Relaxed structures: Fm-3m CoO(100) on Fm-3m NiO(100)

1 cell of CoO(100) on 1 of NiO(100), with [011] along [011]; the film is strained by −1.5% and −1.6% in the plane and +1.2% along its normal. The learned potential PET-MAD placed the film on the substrate, for up to three pairs of terminations. DFT then relaxed up to 6 Å on each side of the interface, with the rest of the substrate held and the rest of the film rigid, and the same atoms of each slab alone.

The interface (22 Co, 18 Ni and 40 O atoms), relaxed in r2SCAN+rVV10:
80
Lattice="2.9364 0 0 0 5.8625 0 0 0 53.76" pbc="T T F"
O 1.466 1.442 6.864
Ni 2.934 2.907 6.878
O 1.465 4.373 6.864
Ni 2.934 5.839 6.876
Ni 1.465 1.441 8.974
O 2.933 2.906 8.996
Ni 1.466 4.372 8.975
O 2.934 5.838 8.993
O 1.467 1.441 11.096
Ni 2.935 2.906 11.078
O 1.467 4.372 11.096
Ni 2.935 5.838 11.077
Ni 1.468 1.44 13.187
O 0 2.906 13.187
Ni 1.468 4.371 13.187
O 0 5.837 13.187
O 1.468 1.445 15.262
Ni 0 2.911 15.262
O 1.468 4.376 15.262
Ni 0 5.842 15.262
Ni 1.468 1.45 17.336
O 0 2.916 17.336
Ni 1.468 4.382 17.336
O 0 5.847 17.336
O 1.469 1.45 19.419
Ni 0.001 2.915 19.421
O 1.469 4.381 19.419
Ni 0.001 5.846 19.421
Ni 1.47 1.449 21.498
O 0.002 2.915 21.5
Ni 1.47 4.38 21.497
O 0.002 5.846 21.5
O 1.471 1.452 23.572
Ni 0.003 2.917 23.581
O 1.471 4.383 23.572
Ni 0.003 5.848 23.581
Co 1.473 1.454 25.709
O 0.005 2.917 25.691
Co 1.473 4.385 25.708
O 0.005 5.848 25.69
O 1.474 1.451 27.845
Co 0.006 2.915 27.843
O 1.474 4.382 27.845
Co 0.006 5.846 27.843
Co 1.475 1.454 29.979
O 0.007 2.92 29.977
Co 1.475 4.385 29.979
O 0.007 5.851 29.977
O 1.475 1.46 32.12
Co 0.007 2.926 32.12
O 1.475 4.391 32.12
Co 0.007 5.857 32.12
Co 1.475 1.464 34.252
O 0.007 2.929 34.252
Co 1.475 4.395 34.252
O 0.007 5.861 34.252
Co 0.007 0.002 36.385
O 1.475 1.468 36.385
Co 0.007 2.933 36.385
O 1.475 4.399 36.385
O 0.007 0.006 38.518
Co 1.475 1.471 38.518
O 0.007 2.937 38.518
Co 1.475 4.403 38.518
Co 0.007 0.009 40.65
O 1.475 1.475 40.65
Co 0.007 2.941 40.65
O 1.475 4.406 40.65
O 0.006 0.009 42.743
O 0.006 2.94 42.743
Co 1.474 1.475 42.761
Co 1.474 4.406 42.761
O 1.473 1.474 44.846
O 1.473 4.406 44.845
Co 0.005 0.009 44.864
Co 0.005 2.94 44.864
O 0.005 0.009 46.977
Co 1.473 1.475 46.963
O 0.004 2.94 46.976
Co 1.473 4.405 46.963

The strained slab of Fm-3m CoO(100) alone (22 Co and 22 O atoms), relaxed in r2SCAN+rVV10:
44
Lattice="2.9364 0 0 0 5.8625 0 0 0 34.56" pbc="T T F"
Co 1.474 1.419 6.649
O 0.006 2.901 6.632
Co 1.474 4.35 6.649
O 0.006 5.832 6.632
O 1.475 1.457 8.773
Co 0.006 2.92 8.755
O 1.475 4.388 8.773
Co 0.006 5.851 8.755
Co 1.475 1.451 10.891
O 0.007 2.916 10.893
Co 1.475 4.382 10.891
O 0.007 5.847 10.893
O 1.476 1.449 13.014
Co 0.008 2.915 13.014
O 1.476 4.38 13.014
Co 0.008 5.846 13.014
Co 1.476 1.453 15.147
O 0.008 2.918 15.147
Co 1.476 4.384 15.147
O 0.008 5.85 15.147
O 1.476 1.456 17.28
Co 0.008 2.922 17.28
O 1.476 4.388 17.28
Co 0.008 5.853 17.28
Co 1.476 1.46 19.412
O 0.008 2.926 19.412
Co 1.476 4.391 19.412
O 0.008 5.857 19.412
O 1.476 1.464 21.545
Co 0.008 2.93 21.545
O 1.476 4.395 21.545
Co 0.008 5.861 21.545
O 0.007 2.929 23.638
O 0.007 5.861 23.638
Co 1.475 1.464 23.656
Co 1.475 4.395 23.655
O 1.474 1.463 25.74
O 1.474 4.395 25.74
Co 0.006 2.929 25.759
Co 0.005 5.861 25.759
Co 1.473 1.464 27.858
O 0.005 2.929 27.871
Co 1.473 4.394 27.857
O 0.005 5.86 27.871
